Relaxed structures from a DFT study of anatase TiO2 with 1 Ta for Ti and 1 N for O in 8 formula units; lowest arrangement found, stress-free

They can include metastable forms, forms that only their symmetry keeps from distorting, and reference structures, such as a clean host or a free molecule. Many lattices were held, and may come from another functional. Learned potentials proposed many of the starting structures, and made any amorphous part.

A crystal, started in the anatase structure (TaTi7NO15), loosely relaxed in PBEsol with the lattice free:
{"group": "Cmm2", "cell": {"a": 7.544, "b": 7.634, "c": 9.619}, "sites": [["N", "2b", 0, 0.5, 0.7136], ["O", "2a", 0, 0, 0.2908], ["O", "2a", 0, 0, 0.7042], ["O", "2b", 0, 0.5, 0.2896], ["O", "4c", 0.25, 0.25, 0.2072], ["O", "4c", 0.25, 0.25, 0.7975], ["O", "4d", 0.248, 0, 0.4559], ["O", "4d", 0.2484, 0.5, 0.043], ["O", "4e", 0, 0.2466, 0.5405], ["O", "4e", 0, 0.2467, 0.9615], ["Ta", "2b", 0, 0.5, 0.509], ["Ti", "2a", 0, 0, 0.5061], ["Ti", "4c", 0.25, 0.25, 0.002], ["Ti", "4d", 0.2477, 0, 0.2448], ["Ti", "4e", 0, 0.2543, 0.756]]}

A crystal, started in the anatase structure (TaTi7NO15), loosely relaxed in PBEsol with the lattice free:
{"group": "Cmm2", "cell": {"a": 7.551, "b": 7.645, "c": 9.615}, "sites": [["N", "2a", 0, 0, 0.2087], ["O", "2a", 0, 0, 0.7846], ["O", "2b", 0, 0.5, 0.2062], ["O", "2b", 0, 0.5, 0.7896], ["O", "4c", 0.25, 0.25, 0.2958], ["O", "4c", 0.25, 0.25, 0.7056], ["O", "4d", 0.2472, 0, 0.9542], ["O", "4d", 0.2496, 0, 0.541], ["O", "4e", 0, 0.2499, 0.0401], ["O", "4e", 0, 0.2499, 0.4604], ["Ta", "2b", 0, 0.5, 0.0012], ["Ti", "2a", 0, 0, 0.0118], ["Ti", "4c", 0.25, 0.25, 0.5004], ["Ti", "4d", 0.2437, 0, 0.7426], ["Ti", "4e", 0, 0.2413, 0.2547]]}

A crystal, started in the anatase structure (TaTi7NO15), loosely relaxed in PBEsol with the lattice free:
{"group": "Cm", "cell": {"a": 7.57, "b": 7.635, "c": 9.597, "beta": 90.04}, "sites": [["N", "2a", 0.4986, 0.5, 0.7119], ["O", "2a", 0.0021, 0.5, 0.7067], ["O", "2a", 0.0026, 0.5, 0.2919], ["O", "2a", 0.2497, 0, 0.0414], ["O", "2a", 0.2501, 0.5, 0.4574], ["O", "2a", 0.2511, 0, 0.4596], ["O", "2a", 0.2518, 0.5, 0.0428], ["O", "2a", 0.4981, 0.5, 0.2897], ["O", "4b", 0.0006, 0.252, 0.9595], ["O", "4b", 0.0006, 0.2512, 0.5409], ["O", "4b", 0.2503, 0.2518, 0.2075], ["O", "4b", 0.2504, 0.2499, 0.7941], ["Ta", "2a", 0.2497, 0, 0.2509], ["Ti", "2a", 0.0048, 0.5, 0.5121], ["Ti", "2a", 0.2513, 0.5, 0.2519], ["Ti", "2a", 0.4976, 0.5, 0.516], ["Ti", "4b", 0.0004, 0.2434, 0.7486], ["Ti", "4b", 0.2505, 0.2541, 0.994]]}

A crystal, started in the anatase structure (TaTi7NO15), loosely relaxed in PBEsol with the lattice free:
{"group": "P2", "cell": {"a": 5.373, "b": 9.599, "c": 5.375, "beta": 90.59}, "sites": [["N", "1c", 0.5, 0.9588, 0], ["O", "1a", 0, 0.0452, 0], ["O", "1a", 0, 0.4585, 0], ["O", "1b", 0, 0.5423, 0.5], ["O", "1b", 0, 0.9531, 0.5], ["O", "1c", 0.5, 0.5398, 0], ["O", "1d", 0.5, 0.0432, 0.5], ["O", "1d", 0.5, 0.4605, 0.5], ["O", "2e", 0.244, 0.2092, 0.2516], ["O", "2e", 0.2478, 0.7882, 0.2503], ["O", "2e", 0.2493, 0.7086, 0.7505], ["O", "2e", 0.2509, 0.294, 0.7544], ["Ta", "1d", 0.5, 0.252, 0.5], ["Ti", "1a", 0, 0.2511, 0], ["Ti", "1b", 0, 0.7552, 0.5], ["Ti", "1c", 0.5, 0.7606, 0], ["Ti", "2e", 0.2474, 0.5087, 0.7558], ["Ti", "2e", 0.2526, 0.9918, 0.2404]]}

A crystal, started in the anatase structure (TaTi7NO15), relaxed in PBEsol with the lattice free:
{"group": "Cm", "cell": {"a": 7.624, "b": 7.548, "c": 9.631, "beta": 90.01}, "sites": [["N", "2a", 0.0033, 0.5, 0.2944], ["O", "2a", 0.2459, 0, 0.0391], ["O", "2a", 0.2474, 0, 0.4615], ["O", "2a", 0.2514, 0.5, 0.0394], ["O", "2a", 0.2529, 0.5, 0.4614], ["O", "2a", 0.4982, 0, 0.7119], ["O", "2a", 0.4984, 0.5, 0.2981], ["O", "2a", 0.4988, 0.5, 0.709], ["O", "4b", 0.0005, 0.2507, 0.5449], ["O", "4b", 0.2488, 0.2512, 0.7911], ["O", "4b", 0.2498, 0.2519, 0.2026], ["O", "4b", 0.4989, 0.2482, 0.9553], ["Ta", "2a", 0.2535, 0, 0.2511], ["Ti", "2a", 0.0051, 0.5, 0.495], ["Ti", "2a", 0.2442, 0.5, 0.2516], ["Ti", "2a", 0.4976, 0.5, 0.5045], ["Ti", "4b", 0.2488, 0.2538, 0.9918], ["Ti", "4b", 0.4987, 0.2471, 0.7487]]}

A crystal, started in the anatase structure (TaTi7NO15), relaxed in r2SCAN+rVV10 with the lattice free:
{"group": "Cm", "cell": {"a": 7.629, "b": 7.558, "c": 9.612, "beta": 90.01}, "sites": [["N", "2a", 0.003, 0.5, 0.2941], ["O", "2a", 0.246, 0, 0.0387], ["O", "2a", 0.2474, 0, 0.4617], ["O", "2a", 0.2515, 0.5, 0.0389], ["O", "2a", 0.2528, 0.5, 0.4617], ["O", "2a", 0.4983, 0, 0.7124], ["O", "2a", 0.4986, 0.5, 0.2974], ["O", "2a", 0.499, 0.5, 0.7093], ["O", "4b", 0.0004, 0.2506, 0.5446], ["O", "4b", 0.2489, 0.2512, 0.7908], ["O", "4b", 0.2497, 0.2518, 0.203], ["O", "4b", 0.4989, 0.2481, 0.9558], ["Ta", "2a", 0.2536, 0, 0.2509], ["Ti", "2a", 0.0049, 0.5, 0.4952], ["Ti", "2a", 0.244, 0.5, 0.2514], ["Ti", "2a", 0.4974, 0.5, 0.5044], ["Ti", "4b", 0.2488, 0.2538, 0.9921], ["Ti", "4b", 0.4988, 0.2471, 0.7487]]}

A crystal, started in the anatase structure (TaTi7NO15), relaxed in LDA with the lattice free:
{"group": "Cm", "cell": {"a": 7.567, "b": 7.495, "c": 9.546, "beta": 90.01}, "sites": [["N", "2a", 0.0036, 0.5, 0.2942], ["O", "2a", 0.2454, 0, 0.0383], ["O", "2a", 0.2475, 0, 0.4623], ["O", "2a", 0.2521, 0.5, 0.039], ["O", "2a", 0.2528, 0.5, 0.462], ["O", "2a", 0.498, 0.5, 0.2982], ["O", "2a", 0.498, 0, 0.7118], ["O", "2a", 0.4987, 0.5, 0.7097], ["O", "4b", 0.0005, 0.2506, 0.5446], ["O", "4b", 0.2488, 0.2512, 0.7904], ["O", "4b", 0.2497, 0.2522, 0.2024], ["O", "4b", 0.4988, 0.2476, 0.9556], ["Ta", "2a", 0.2537, 0, 0.2511], ["Ti", "2a", 0.0049, 0.5, 0.4957], ["Ti", "2a", 0.245, 0.5, 0.2515], ["Ti", "2a", 0.4974, 0.5, 0.5049], ["Ti", "4b", 0.2487, 0.2537, 0.9918], ["Ti", "4b", 0.4987, 0.2473, 0.7488]]}
